Relaxed point defects in Pd3Ca (P-4m2)

Each is one defect in a periodic cell, named by the atoms that it adds and removes. Nearby atoms may have rearranged, and its site needn't be the most stable one. Unless it was free, the lattice is the bulk crystal's, which may come from another functional.

One interstitial B atom (BCa6Pd18), relaxed in r2SCAN with the lattice free:
25
Lattice="-5.3539 -5.3551 0.069 -5.3539 5.3551 -0.069 0 -15.9666 -7.5009" pbc="T T T"
Pd -5.352 -11.037 -7.391
Pd -5.352 -16.161 -7.21
Pd -8.044 -14.718 -6.561
Pd -2.661 -14.718 -6.561
Pd -8.04 -12.03 -6.619
Pd -2.665 -12.03 -6.619
Ca -5.352 -8.202 -6.07
Ca -5.352 -13.439 -5.824
Pd -6.68 -10.754 -4.727
Pd -4.025 -10.754 -4.727
Pd -9.374 -10.709 -4.699
Pd -1.331 -10.709 -4.699
Ca -8.037 -7.978 -3.802
Ca -2.667 -7.978 -3.802
Pd -5.352 -9.062 -3.145
Pd -5.352 -3.774 -3.024
Pd -5.352 -6.455 -2.68
Pd -5.352 -0.927 -2.589
Ca -7.877 -5.344 -1.622
Ca -2.827 -5.344 -1.622
B -5.352 0.884 -1.381
Pd -9.382 -2.835 -0.966
Pd -1.323 -2.835 -0.966
Pd -6.704 -2.645 -1.013
Pd -4.001 -2.645 -1.013
